Relaxed structures from a DFT study of Sb on Ru's site at the I2 stacking fault on (0001) in Ru (P63/mmc)

They can include metastable forms and reference structures, such as a clean host or a free molecule. Learned potentials proposed many of the starting structures, and made any amorphous part.

A guest at one site (Ru143Sb), relaxed in r2SCAN:
144
Lattice="8.1128 -4.6839 0 0 9.3679 0 -1.3521 -0.7807 25.6536" pbc="T T T"
Ru 6.763 -3.903 2.081
Ru 2.705 -1.561 2.079
Ru 5.411 -1.561 2.083
Ru 1.353 0.781 2.095
Ru 4.057 0.782 2.081
Ru 6.762 0.782 2.084
Ru 0.001 3.123 2.079
Ru 2.705 3.122 2.081
Ru 5.408 3.122 2.081
Ru 1.354 5.467 2.083
Ru 4.058 5.465 2.084
Ru 0.001 7.808 2.081
Ru 4.061 -2.342 4.212
Ru 6.763 -2.34 4.219
Ru 0.001 0.001 4.212
Ru 2.709 0.001 4.213
Ru 5.413 0.001 4.211
Ru 1.355 2.345 4.213
Ru 4.059 2.343 4.221
Ru 6.76 2.342 4.212
Ru 0.002 4.688 4.212
Ru 2.707 4.688 4.211
Ru 5.408 4.684 4.212
Ru 1.355 7.027 4.219
Ru 6.756 -3.901 6.339
Ru 2.705 -1.568 6.338
Ru 1.352 0.781 6.348
Ru 4.063 0.782 6.342
Ru 6.761 0.78 6.349
Ru -0.005 3.126 6.338
Ru 2.708 3.127 6.342
Ru 4.056 5.465 6.349
Ru -0.001 7.801 6.339
Ru 5.415 -1.565 6.358
Ru 5.402 3.119 6.356
Ru 1.352 5.472 6.358
Ru -0.017 -0.01 8.424
Ru 2.722 -0.01 8.425
Ru 1.352 2.362 8.425
Ru 4.059 -2.341 8.459
Ru 6.77 -2.346 8.475
Ru 5.411 0 8.459
Ru 4.05 2.338 8.473
Ru 6.762 2.344 8.459
Ru 0.003 4.686 8.459
Ru 2.705 4.686 8.459
Ru 5.411 4.684 8.459
Ru 1.353 7.036 8.475
Ru 6.655 -3.917 10.619
Ru 2.756 -1.646 10.619
Ru 5.401 -1.564 10.599
Ru 4.147 0.766 10.62
Ru 6.752 0.776 10.594
Ru 5.401 3.118 10.599
Ru -0.048 3.21 10.619
Ru 2.737 3.209 10.62
Ru 1.346 5.459 10.599
Ru 4.048 5.459 10.594
Ru -0.065 7.722 10.619
Sb 1.348 0.778 10.676
Ru 5.438 -3.106 12.845
Ru 4.05 -0.771 12.831
Ru 6.766 -0.8 12.842
Ru 5.394 1.577 12.841
Ru 1.357 3.893 12.831
Ru 4.062 3.883 12.841
Ru 6.779 3.914 12.832
Ru 0.029 6.263 12.845
Ru 2.691 6.26 12.842
Ru 1.359 -0.843 12.902
Ru -0.051 1.598 12.902
Ru 2.767 1.597 12.902
Ru 4.053 -2.344 14.979
Ru 6.75 -2.338 14.979
Ru -0.004 -0.002 14.984
Ru 2.707 -0.002 14.984
Ru 5.407 0.002 14.981
Ru 1.352 2.346 14.984
Ru 4.063 2.346 14.979
Ru 6.761 2.34 14.98
Ru -0.003 4.682 14.979
Ru 2.705 4.682 14.981
Ru 5.407 4.686 14.98
Ru 1.351 7.015 14.979
Ru 5.407 -3.122 17.093
Ru 1.351 -0.78 17.098
Ru 4.057 -0.781 17.086
Ru 6.76 -0.778 17.092
Ru 0 1.56 17.098
Ru 2.703 1.561 17.099
Ru 5.411 1.561 17.093
Ru 1.352 3.904 17.086
Ru 4.058 3.906 17.093
Ru 6.761 3.903 17.085
Ru -0.001 6.243 17.093
Ru 2.706 6.243 17.092
Ru 4.055 -2.343 19.229
Ru 6.757 -2.343 19.224
Ru -0.004 -0.002 19.229
Ru 2.703 -0.002 19.227
Ru 5.406 -0.002 19.23
Ru 1.35 2.342 19.227
Ru 4.054 2.341 19.222
Ru 6.758 2.342 19.228
Ru -0.002 4.683 19.229
Ru 2.701 4.683 19.23
Ru 5.407 4.682 19.228
Ru 1.349 7.023 19.224
Ru 5.408 -3.123 21.36
Ru 1.352 -0.781 21.359
Ru 4.056 -0.781 21.355
Ru 6.759 -0.782 21.358
Ru -0.001 1.561 21.359
Ru 2.704 1.561 21.36
Ru 5.407 1.56 21.358
Ru 1.352 3.903 21.355
Ru 4.055 3.902 21.358
Ru 6.76 3.903 21.356
Ru -0.001 6.245 21.36
Ru 2.703 6.245 21.358
Ru 4.055 -2.342 23.485
Ru 6.759 -2.342 23.481
Ru -0.002 -0.001 23.484
Ru 2.704 -0.001 23.483
Ru 5.406 -0.001 23.488
Ru 1.351 2.342 23.483
Ru 4.055 2.341 23.482
Ru 6.759 2.341 23.484
Ru -0.001 4.683 23.485
Ru 2.702 4.682 23.488
Ru 5.407 4.683 23.484
Ru 1.351 7.024 23.481
Ru 5.411 -3.122 25.611
Ru -1.349 -0.779 25.605
Ru 1.353 -0.779 25.607
Ru 4.058 -0.78 25.609
Ru 6.762 -0.78 25.611
Ru 0.002 1.561 25.607
Ru 2.706 1.562 25.612
Ru 5.411 1.562 25.611
Ru 1.354 3.904 25.609
Ru 4.058 3.905 25.611
Ru 0.002 6.247 25.611
Ru 2.706 6.246 25.611

A guest at one site (Ru143Sb), relaxed in r2SCAN:
144
Lattice="8.1128 -4.6839 0 0 9.3679 0 -1.3521 -0.7807 25.6536" pbc="T T T"
Ru 6.761 -3.902 2.083
Ru 2.704 -1.559 2.085
Ru 5.409 -1.56 2.076
Ru 1.355 0.782 2.082
Ru 4.059 0.783 2.075
Ru 6.762 0.781 2.074
Ru 0.002 3.121 2.085
Ru 2.707 3.124 2.075
Ru 5.412 3.125 2.086
Ru 1.354 5.464 2.076
Ru 4.057 5.466 2.074
Ru 0.001 7.806 2.083
Ru 4.058 -2.339 4.216
Ru 6.764 -2.328 4.2
Ru 0.003 0.002 4.226
Ru 2.718 -0.003 4.201
Ru 5.412 0.002 4.209
Ru 4.061 2.345 4.215
Ru 6.755 2.336 4.203
Ru 1.357 2.355 4.201
Ru 0.003 4.684 4.216
Ru 2.708 4.685 4.209
Ru 5.4 4.682 4.203
Ru 1.366 7.021 4.2
Ru 6.741 -3.891 6.296
Ru 2.705 -1.563 6.346
Ru 5.406 -1.557 6.346
Ru 1.375 0.794 6.299
Ru 4.06 0.781 6.346
Ru 6.76 0.777 6.347
Ru -0.001 3.124 6.346
Ru 2.707 3.126 6.346
Ru 5.408 3.122 6.347
Ru 1.354 5.46 6.346
Ru 4.053 5.465 6.347
Ru 0.001 7.784 6.296
Ru 4.06 -2.342 8.468
Ru 6.751 -2.292 8.474
Sb 0.001 0 8.534
Ru 2.756 -0.015 8.475
Ru 5.411 0.001 8.475
Ru 4.056 2.342 8.467
Ru 6.726 2.309 8.475
Ru 1.365 2.394 8.475
Ru 0.002 4.687 8.468
Ru 2.707 4.685 8.475
Ru 5.362 4.67 8.475
Ru 1.391 6.993 8.474
Ru 2.693 -1.568 10.611
Ru 5.393 -1.574 10.614
Ru 4.045 0.791 10.614
Ru 6.766 0.773 10.615
Ru -0.012 3.116 10.611
Ru 2.707 3.107 10.614
Ru 5.399 3.117 10.611
Ru 1.334 5.457 10.614
Ru 4.052 5.473 10.615
Ru 6.68 -3.862 10.705
Ru 1.422 0.821 10.706
Ru -0.005 7.716 10.705
Ru 5.413 -3.119 12.833
Ru 1.349 -0.771 12.842
Ru 0.007 1.554 12.842
Ru 2.707 1.563 12.828
Ru 6.777 3.913 12.845
Ru 0.005 6.247 12.833
Ru 4.075 -0.772 12.855
Ru 6.761 -0.769 12.853
Ru 5.417 1.556 12.854
Ru 1.369 3.915 12.855
Ru 4.056 3.913 12.854
Ru 2.715 6.24 12.853
Ru 4.048 -2.339 14.984
Ru 6.755 -2.343 14.984
Ru -0.001 -0.001 14.982
Ru 2.705 0.001 14.983
Ru 5.407 -0.001 14.975
Ru 1.353 2.342 14.983
Ru 4.06 2.344 14.985
Ru 6.761 2.339 14.983
Ru -0.001 4.675 14.984
Ru 2.702 4.683 14.975
Ru 5.406 4.685 14.983
Ru 1.348 7.022 14.984
Ru 5.408 -3.122 17.087
Ru 1.353 -0.782 17.089
Ru 4.056 -0.78 17.095
Ru 6.759 -0.781 17.094
Ru -0.001 1.562 17.089
Ru 2.704 1.561 17.085
Ru 5.409 1.561 17.093
Ru 1.352 3.902 17.095
Ru 4.056 3.904 17.093
Ru 6.758 3.902 17.089
Ru 0 6.244 17.087
Ru 2.703 6.244 17.094
Ru 4.053 -2.343 19.224
Ru 6.757 -2.346 19.228
Ru -0.005 -0.003 19.223
Ru 2.7 -0.001 19.224
Ru 5.405 -0.002 19.218
Ru 1.35 2.339 19.224
Ru 4.055 2.341 19.226
Ru 6.758 2.341 19.227
Ru -0.002 4.681 19.224
Ru 2.7 4.682 19.218
Ru 5.407 4.682 19.227
Ru 1.347 7.025 19.228
Ru 5.406 -3.122 21.353
Ru 1.351 -0.781 21.354
Ru 4.055 -0.781 21.357
Ru 6.759 -0.782 21.355
Ru -0.001 1.561 21.354
Ru 2.703 1.56 21.352
Ru 5.407 1.56 21.356
Ru 1.351 3.903 21.357
Ru 4.054 3.903 21.356
Ru 6.761 3.903 21.361
Ru -0.001 6.243 21.353
Ru 2.703 6.244 21.355
Ru 4.054 -2.343 23.482
Ru 6.758 -2.343 23.482
Ru -0.003 -0.002 23.477
Ru 2.703 0 23.481
Ru 5.407 -0.002 23.479
Ru 1.351 2.341 23.481
Ru 4.055 2.341 23.482
Ru 6.759 2.342 23.478
Ru -0.002 4.683 23.482
Ru 2.702 4.683 23.479
Ru 5.408 4.683 23.478
Ru 1.349 7.024 23.482
Ru 5.412 -3.121 25.602
Ru -1.35 -0.779 25.617
Ru 1.353 -0.779 25.602
Ru 4.058 -0.78 25.608
Ru 6.762 -0.781 25.605
Ru 0.001 1.561 25.602
Ru 2.707 1.563 25.603
Ru 5.411 1.564 25.603
Ru 1.354 3.904 25.608
Ru 4.06 3.904 25.603
Ru 0.003 6.247 25.602
Ru 2.705 6.247 25.605

A guest at one site (Ru143Sb), relaxed in r2SCAN:
144
Lattice="8.1128 -4.6839 0 0 9.3679 0 -1.3521 -0.7807 25.6536" pbc="T T T"
Ru 6.752 -3.897 2.068
Ru 2.705 -1.572 2.066
Ru 5.412 -1.561 2.079
Ru 1.354 0.782 2.09
Ru 4.069 0.787 2.067
Ru 6.762 0.782 2.074
Ru -0.009 3.129 2.066
Ru 2.717 3.13 2.067
Ru 5.408 3.123 2.078
Ru 1.354 5.468 2.079
Ru 4.058 5.465 2.074
Ru 0.001 7.796 2.068
Ru 4.064 -2.342 4.208
Ru 6.761 -2.336 4.212
Ru -0.028 -0.016 4.157
Ru 2.737 -0.016 4.156
Ru 5.414 0 4.209
Ru 4.065 2.347 4.213
Ru 6.76 2.343 4.208
Ru 1.354 2.378 4.156
Ru 0.004 4.69 4.208
Ru 2.707 4.689 4.209
Ru 5.409 4.683 4.208
Ru 1.357 7.023 4.212
Sb 1.354 0.782 6.344
Ru 6.704 -3.89 6.36
Ru 2.72 -1.617 6.361
Ru 5.405 -1.56 6.363
Ru 4.111 0.793 6.36
Ru 6.761 0.781 6.365
Ru 5.411 3.124 6.365
Ru -0.04 3.164 6.361
Ru 2.742 3.164 6.36
Ru 1.352 5.461 6.363
Ru 4.057 5.465 6.365
Ru -0.017 7.751 6.36
Ru 4.063 -2.343 8.489
Ru 6.76 -2.339 8.485
Ru -0.024 -0.014 8.535
Ru 2.727 -0.012 8.538
Ru 5.413 -0.003 8.488
Ru 4.061 2.345 8.486
Ru 6.758 2.341 8.488
Ru 1.353 2.368 8.538
Ru 0.002 4.69 8.489
Ru 2.704 4.689 8.488
Ru 5.406 4.682 8.488
Ru 1.354 7.024 8.485
Ru 6.741 -3.916 10.633
Ru 2.709 -1.573 10.634
Ru 5.4 -1.564 10.612
Ru 1.342 0.775 10.595
Ru 4.065 0.766 10.632
Ru 6.751 0.775 10.622
Ru -0.008 3.133 10.634
Ru 2.696 3.137 10.632
Ru 5.402 3.119 10.616
Ru 1.345 5.459 10.612
Ru 4.046 5.459 10.622
Ru -0.021 7.796 10.633
Ru 4.061 -0.774 12.845
Ru 6.771 -0.777 12.85
Ru 5.413 1.566 12.848
Ru 1.36 3.904 12.845
Ru 4.063 3.904 12.848
Ru 6.774 3.911 12.845
Ru 2.712 6.252 12.85
Ru 5.418 -3.118 12.85
Ru 1.36 -0.785 12.854
Ru 0 1.57 12.854
Ru 2.72 1.571 12.855
Ru 0.009 6.251 12.85
Ru 4.055 -2.343 14.98
Ru 6.759 -2.343 14.978
Ru 0 0 14.978
Ru 2.702 -0.001 14.976
Ru 5.407 -0.001 14.981
Ru 1.35 2.341 14.976
Ru 4.055 2.341 14.978
Ru 6.759 2.34 14.98
Ru -0.002 4.683 14.98
Ru 2.703 4.683 14.981
Ru 5.406 4.683 14.98
Ru 1.35 7.025 14.978
Ru 5.408 -3.124 17.088
Ru 1.351 -0.78 17.088
Ru 4.056 -0.78 17.086
Ru 6.759 -0.781 17.087
Ru 0 1.56 17.088
Ru 2.703 1.561 17.087
Ru 5.409 1.56 17.086
Ru 1.352 3.902 17.086
Ru 4.055 3.904 17.086
Ru 6.761 3.904 17.086
Ru -0.001 6.245 17.088
Ru 2.704 6.244 17.087
Ru 4.054 -2.343 19.222
Ru 6.758 -2.343 19.22
Ru -0.004 -0.003 19.226
Ru 2.702 -0.002 19.221
Ru 5.404 -0.003 19.224
Ru 1.35 2.341 19.221
Ru 4.054 2.341 19.219
Ru 6.758 2.341 19.222
Ru -0.002 4.682 19.222
Ru 2.7 4.682 19.224
Ru 5.406 4.682 19.222
Ru 1.35 7.024 19.22
Ru 1.351 -0.781 21.35
Ru -0.001 1.56 21.35
Ru 5.407 -3.123 21.351
Ru 4.055 -0.781 21.352
Ru 6.759 -0.781 21.351
Ru 2.704 1.561 21.351
Ru 5.407 1.561 21.351
Ru 1.351 3.903 21.352
Ru 4.055 3.903 21.351
Ru 6.761 3.903 21.351
Ru -0.001 6.244 21.351
Ru 2.703 6.244 21.351
Ru 4.055 -2.343 23.476
Ru 6.758 -2.344 23.473
Ru -0.001 0 23.488
Ru 2.701 0 23.473
Ru 5.408 -0.001 23.477
Ru 1.35 2.34 23.473
Ru 4.054 2.341 23.475
Ru 6.76 2.342 23.474
Ru -0.002 4.684 23.476
Ru 2.703 4.683 23.477
Ru 5.408 4.683 23.474
Ru 1.349 7.025 23.473
Ru 5.412 -3.121 25.606
Ru 1.356 -0.781 25.604
Ru 4.059 -0.78 25.6
Ru 6.762 -0.778 25.6
Ru 0.002 1.564 25.604
Ru 2.706 1.562 25.605
Ru 5.41 1.562 25.6
Ru 1.354 3.905 25.6
Ru 4.058 3.904 25.6
Ru 6.762 3.904 25.604
Ru 0.003 6.247 25.606
Ru 2.707 6.245 25.6

A guest at one site (Ru143Sb), relaxed in r2SCAN:
144
Lattice="8.1128 -4.6839 0 0 9.3679 0 -1.3521 -0.7807 25.6536" pbc="T T T"
Ru 6.705 -3.889 2.089
Ru 2.722 -1.617 2.089
Ru 5.405 -1.558 2.089
Sb 1.354 0.782 2.095
Ru 4.113 0.794 2.089
Ru 6.762 0.781 2.089
Ru 5.413 3.125 2.088
Ru -0.039 3.165 2.089
Ru 2.744 3.165 2.089
Ru 1.353 5.46 2.089
Ru 4.057 5.465 2.089
Ru -0.016 7.751 2.089
Ru 4.063 -2.341 4.237
Ru 6.762 -2.338 4.232
Ru 5.414 -0.001 4.237
Ru 4.063 2.346 4.232
Ru 6.761 2.343 4.238
Ru 0.004 4.689 4.237
Ru 2.706 4.689 4.237
Ru 5.41 4.684 4.238
Ru 1.356 7.025 4.232
Ru -0.028 -0.016 4.29
Ru 2.737 -0.016 4.292
Ru 1.354 2.378 4.292
Ru 6.751 -3.897 6.384
Ru 2.705 -1.573 6.386
Ru 5.411 -1.563 6.37
Ru 1.353 0.781 6.362
Ru 4.067 0.787 6.384
Ru 6.761 0.781 6.377
Ru -0.01 3.129 6.386
Ru 2.715 3.129 6.384
Ru 5.407 3.122 6.372
Ru 1.352 5.468 6.37
Ru 4.057 5.465 6.377
Ru 0 7.796 6.384
Ru 4.06 -2.342 8.488
Ru 6.762 -2.341 8.482
Ru 0.001 0 8.483
Ru 2.706 0.001 8.485
Ru 5.411 0 8.488
Ru 1.354 2.343 8.485
Ru 4.058 2.343 8.483
Ru 6.761 2.342 8.488
Ru 0.002 4.687 8.488
Ru 2.705 4.686 8.488
Ru 5.409 4.684 8.488
Ru 1.354 7.027 8.482
Ru 6.756 -3.912 10.619
Ru 2.698 -1.565 10.621
Ru 5.399 -1.562 10.617
Ru 1.343 0.775 10.6
Ru 4.05 0.772 10.619
Ru 6.752 0.775 10.613
Ru -0.007 3.119 10.621
Ru 2.694 3.121 10.619
Ru 5.402 3.119 10.62
Ru 1.347 5.457 10.617
Ru 4.048 5.46 10.613
Ru -0.01 7.807 10.619
Ru 5.42 -3.118 12.844
Ru 1.363 -0.781 12.842
Ru 4.064 -0.778 12.835
Ru 6.771 -0.78 12.839
Ru 0.005 1.571 12.842
Ru 2.714 1.567 12.843
Ru 5.412 1.569 12.838
Ru 1.358 3.909 12.835
Ru 4.065 3.903 12.838
Ru 6.768 3.907 12.836
Ru 0.01 6.253 12.844
Ru 2.71 6.254 12.839
Ru 4.055 -2.342 14.969
Ru 6.76 -2.343 14.969
Ru -0.002 -0.001 14.972
Ru 2.703 0 14.969
Ru 5.406 -0.001 14.971
Ru 1.351 2.341 14.969
Ru 4.055 2.341 14.969
Ru 6.76 2.341 14.969
Ru -0.001 4.683 14.969
Ru 2.702 4.683 14.971
Ru 5.407 4.684 14.969
Ru 1.351 7.026 14.969
Ru 5.408 -3.123 17.079
Ru 1.351 -0.78 17.076
Ru 4.056 -0.78 17.078
Ru 6.759 -0.78 17.078
Ru 0 1.56 17.076
Ru 2.704 1.561 17.08
Ru 5.409 1.56 17.078
Ru 1.352 3.903 17.078
Ru 4.056 3.904 17.078
Ru 6.762 3.904 17.076
Ru -0.001 6.245 17.079
Ru 2.704 6.244 17.078
Ru 4.054 -2.344 19.211
Ru 6.757 -2.345 19.209
Ru -0.003 -0.002 19.228
Ru 2.7 -0.001 19.211
Ru 5.406 -0.001 19.214
Ru 1.349 2.339 19.211
Ru 4.052 2.34 19.21
Ru 6.759 2.342 19.21
Ru -0.003 4.683 19.211
Ru 2.702 4.682 19.214
Ru 5.407 4.682 19.21
Ru 1.347 7.024 19.209
Ru 5.407 -3.124 21.349
Ru 1.353 -0.782 21.345
Ru 4.057 -0.781 21.341
Ru 6.759 -0.78 21.341
Ru -0.001 1.563 21.345
Ru 2.703 1.56 21.349
Ru 5.406 1.559 21.341
Ru 1.352 3.904 21.341
Ru 4.054 3.902 21.341
Ru 6.758 3.902 21.346
Ru -0.002 6.245 21.349
Ru 2.704 6.243 21.341
Ru 4.056 -2.344 23.476
Ru 6.749 -2.337 23.46
Ru -0.002 -0.001 23.481
Ru 2.713 0.004 23.462
Ru 5.406 -0.001 23.471
Ru 1.36 2.348 23.462
Ru 4.053 2.34 23.475
Ru 6.759 2.329 23.462
Ru -0.002 4.685 23.476
Ru 2.702 4.683 23.471
Ru 5.397 4.689 23.462
Ru 1.35 7.013 23.46
Ru 1.381 -0.796 25.547
Ru 0.001 1.594 25.547
Ru 6.734 3.888 25.549
Ru 5.409 -3.119 25.603
Ru 4.061 -0.782 25.599
Ru 6.763 -0.776 25.598
Ru 2.709 1.564 25.603
Ru 5.407 1.561 25.598
Ru 1.353 3.907 25.599
Ru 4.056 3.902 25.598
Ru 0.003 6.244 25.603
Ru 2.71 6.245 25.598

A guest at one site (Ru143Sb), relaxed in r2SCAN:
144
Lattice="8.1128 -4.6839 0 0 9.3679 0 -1.3521 -0.7807 25.6536" pbc="T T T"
Ru 2.708 -1.563 2.099
Ru 5.406 -1.56 2.104
Ru 4.06 0.784 2.103
Ru 6.763 0.779 2.103
Ru 0 3.127 2.099
Ru 2.709 3.124 2.103
Ru 5.406 3.121 2.098
Ru 1.352 5.462 2.104
Ru 4.056 5.468 2.103
Ru 6.734 -3.885 2.158
Ru 1.383 0.798 2.155
Ru 0.003 7.774 2.158
Ru 4.057 -2.339 4.231
Ru 6.763 -2.328 4.248
Ru 0.003 0.001 4.223
Ru 2.718 -0.004 4.245
Ru 5.412 0.002 4.237
Ru 4.061 2.345 4.234
Ru 6.753 2.336 4.246
Ru 1.355 2.356 4.245
Ru 0.003 4.683 4.231
Ru 2.708 4.686 4.237
Ru 5.4 4.68 4.246
Ru 1.366 7.021 4.248
Ru 6.759 -3.903 6.372
Ru 2.704 -1.561 6.369
Ru 5.407 -1.559 6.375
Ru 1.353 0.781 6.372
Ru 4.058 0.78 6.375
Ru 6.76 0.779 6.376
Ru 0.001 3.122 6.369
Ru 2.705 3.124 6.375
Ru 5.409 3.123 6.369
Ru 1.353 5.462 6.375
Ru 4.055 5.465 6.376
Ru 0 7.805 6.372
Ru 4.056 -2.341 8.483
Ru 6.762 -2.341 8.485
Ru 0.001 0.001 8.473
Ru 2.705 0 8.485
Ru 5.409 0 8.482
Ru 1.352 2.342 8.485
Ru 4.059 2.343 8.483
Ru 6.762 2.344 8.484
Ru 0.001 4.683 8.483
Ru 2.705 4.684 8.482
Ru 5.411 4.684 8.484
Ru 1.354 7.026 8.485
Ru 6.75 -3.905 10.613
Ru 2.694 -1.566 10.611
Ru 5.401 -1.567 10.611
Ru 1.345 0.777 10.616
Ru 4.048 0.777 10.611
Ru 6.754 0.777 10.612
Ru -0.009 3.116 10.611
Ru 2.697 3.117 10.611
Ru 5.399 3.117 10.61
Ru 1.343 5.461 10.611
Ru 4.05 5.46 10.612
Ru -0.007 7.799 10.613
Ru 5.414 -3.118 12.834
Ru 1.36 -0.775 12.835
Ru 4.067 -0.774 12.839
Ru 6.767 -0.773 12.837
Ru 0.009 1.565 12.835
Ru 2.708 1.564 12.832
Ru 5.418 1.564 12.836
Ru 1.363 3.909 12.839
Ru 4.063 3.91 12.836
Ru 6.773 3.91 12.844
Ru 0.007 6.248 12.834
Ru 2.714 6.247 12.837
Ru 4.055 -2.342 14.966
Ru 6.76 -2.343 14.966
Ru -0.003 -0.002 14.965
Ru 2.703 -0.001 14.966
Ru 5.408 -0.001 14.966
Ru 1.351 2.341 14.966
Ru 4.056 2.342 14.966
Ru 6.759 2.342 14.963
Ru -0.001 4.683 14.966
Ru 2.703 4.683 14.966
Ru 5.408 4.683 14.963
Ru 1.351 7.025 14.966
Ru 5.409 -3.123 17.07
Ru 1.351 -0.781 17.071
Ru 4.056 -0.781 17.075
Ru 6.76 -0.782 17.073
Ru -0.001 1.56 17.071
Ru 2.705 1.562 17.073
Ru 5.409 1.562 17.072
Ru 1.352 3.903 17.075
Ru 4.057 3.903 17.072
Ru 6.761 3.904 17.088
Ru 0 6.245 17.07
Ru 2.703 6.245 17.073
Ru 4.053 -2.343 19.208
Ru 6.758 -2.346 19.215
Ru -0.001 -0.001 19.213
Ru 2.702 -0.001 19.207
Ru 5.405 -0.003 19.207
Ru 1.35 2.341 19.207
Ru 4.055 2.341 19.215
Ru 6.758 2.338 19.212
Ru -0.003 4.681 19.208
Ru 2.7 4.682 19.207
Ru 5.404 4.683 19.212
Ru 1.348 7.025 19.215
Ru 5.406 -3.111 21.331
Ru 1.362 -0.787 21.333
Ru 4.055 -0.781 21.339
Ru 6.76 -0.783 21.347
Ru 0 1.573 21.333
Ru 2.704 1.561 21.346
Ru 5.397 1.553 21.334
Ru 1.351 3.902 21.339
Ru 4.043 3.898 21.334
Ru 0.009 6.237 21.331
Ru 2.701 6.246 21.347
Ru 6.759 3.902 21.354
Ru 0.026 0.015 23.418
Ru 6.76 2.31 23.417
Ru 5.381 4.699 23.417
Ru 4.051 -2.341 23.47
Ru 6.758 -2.341 23.474
Ru 2.705 0 23.47
Ru 5.407 -0.005 23.47
Ru 1.353 2.342 23.47
Ru 4.051 2.339 23.474
Ru -0.002 4.679 23.47
Ru 2.699 4.684 23.47
Ru 1.352 7.023 23.474
Ru 2.71 -3.123 25.613
Ru 5.395 -3.066 25.613
Ru 1.411 -0.793 25.613
Ru 4.059 -0.779 25.614
Ru 5.373 1.522 25.613
Ru 0.019 1.618 25.613
Ru 2.703 1.561 25.612
Ru -1.349 3.909 25.613
Ru 1.354 3.905 25.614
Ru 4.004 3.892 25.613
Sb 6.761 3.904 25.619
Ru 0.042 6.205 25.613
